Relaxed surfaces of RuTeBi (P21/c)

Miller indices refer to the conventional cell with roughly a = 6.7 Å, b = 6.7 Å, c = 6.8 Å, beta = 114.0°. A slab's termination, or an adsorbate's site, needn't be the most stable one. Unless it was free, the lattice is the bulk crystal's, which may come from another functional.

A (010) slab (8 Bi, 8 Ru and 8 Te atoms), relaxed in r2SCAN+rVV10:
24
Lattice="6.7758 0 0 2.8257 6.2028 0 0 0 26.3513" pbc="T T F"
Bi 7.066 2.401 7.217
Te 4.638 5.152 7.212
Ru 2.51 1.175 8.291
Ru 6.961 4.95 8.341
Te 4.953 1.102 9.049
Bi 2.667 3.839 9.08
Bi 1.288 0.737 10.578
Te 6.316 4.183 10.612
Ru 5.691 1.843 11.474
Ru 3.919 4.364 11.558
Te 3.289 2.007 12.418
Bi 8.314 5.463 12.468
Bi 6.901 2.361 13.883
Te 4.702 5.108 13.933
Ru 2.506 1.262 14.794
Ru 7.103 4.945 14.878
Te 4.903 1.082 15.739
Bi 2.701 3.838 15.773
Bi 1.254 0.737 17.271
Te 6.366 4.203 17.302
Ru 5.549 1.849 18.01
Ru 3.923 4.276 18.061
Te 3.225 2.051 19.14
Bi 8.479 5.503 19.134

A (100) slab (8 Bi, 8 Ru and 8 Te atoms), relaxed in r2SCAN+rVV10:
24
Lattice="6.6545 0 0 0 6.8161 0 0 0 25.0563" pbc="T T F"
Bi 4.31 2.228 7.333
Bi 5.672 5.636 7.333
Ru 6.627 1.15 8.211
Ru 3.354 4.558 8.211
Te 2.405 0.172 8.425
Te 0.922 3.58 8.425
Te 5.724 0.37 10.413
Te 4.257 3.778 10.413
Ru 6.627 2.786 10.751
Ru 3.354 6.194 10.751
Bi 2.377 1.803 11.661
Bi 0.951 5.211 11.661
Bi 5.704 2.803 13.395
Bi 4.278 6.211 13.395
Ru 3.3 1.82 14.305
Ru 0.027 5.228 14.305
Te 0.93 0.829 14.643
Te 2.397 4.237 14.643
Te 4.249 1.026 16.631
Te 5.733 4.434 16.631
Ru 0.027 0.048 16.846
Ru 3.3 3.456 16.846
Bi 0.983 2.378 17.724
Bi 2.345 5.786 17.724

A (11-1) slab (12 Bi, 12 Ru and 12 Te atoms), relaxed in r2SCAN+rVV10:
36
Lattice="7.3538 0 0 3.6397 8.7719 0 0 0 27.1571" pbc="T T F"
Te 5.505 7.052 7.355
Bi 9.076 6.979 7.786
Te 7.409 1.793 8.38
Bi 3.573 1.994 8.737
Ru 3.927 8.078 9.142
Ru 5.827 3.579 9.328
Ru 8.816 3.741 9.328
Ru 6.965 8.053 9.291
Bi 3.724 5.312 9.683
Te 7.218 5.58 10.156
Bi 9.199 8.337 10.954
Te 5.335 8.598 11.226
Te 5.549 2.495 11.581
Bi 1.724 2.778 11.819
Te 3.692 5.541 12.743
Bi 7.218 5.755 13.134
Ru 3.927 3.062 13.506
Ru 9.426 7.378 13.574
Ru 5.132 7.517 13.583
Ru 6.992 3.061 13.651
Bi 3.701 0.368 14.024
Te 7.227 0.583 14.414
Bi 1.842 3.346 15.338
Te 5.37 3.629 15.576
Te 9.223 6.297 15.931
Bi 5.36 6.558 16.203
Te 3.701 0.543 17.001
Bi 7.195 0.812 17.474
Ru 2.103 2.382 17.829
Ru 5.092 2.544 17.829
Ru 7.594 6.843 17.866
Ru 3.278 6.817 18.015
Bi 7.346 4.129 18.42
Te 3.51 4.33 18.777
Bi 5.483 7.916 19.371
Te 9.053 7.844 19.802

A (001) slab (8 Bi, 8 Ru and 8 Te atoms), relaxed in r2SCAN+rVV10:
24
Lattice="6.6545 0 0 0 6.7758 0 0 0 25.3739" pbc="T T F"
Bi 2.337 2.647 7.456
Te 0.923 6.266 7.501
Ru 0.059 3.909 7.957
Ru 3.21 0.344 8.421
Te 4.287 4.741 8.426
Bi 5.69 1.5 8.723
Bi 0.982 4.111 10.413
Te 2.401 0.944 10.712
Ru 3.384 5.336 10.838
Ru 0.034 1.735 11.432
Te 5.746 6.118 11.58
Bi 4.278 2.948 11.928
Bi 2.377 5.529 13.446
Te 0.909 2.359 13.793
Ru 6.621 6.742 13.941
Ru 3.271 3.141 14.536
Te 4.254 0.757 14.662
Bi 5.673 4.366 14.961
Bi 0.964 0.201 16.65
Te 2.368 3.736 16.948
Ru 3.444 1.357 16.952
Ru 6.596 4.568 17.417
Te 5.731 2.211 17.872
Bi 4.318 5.83 17.918
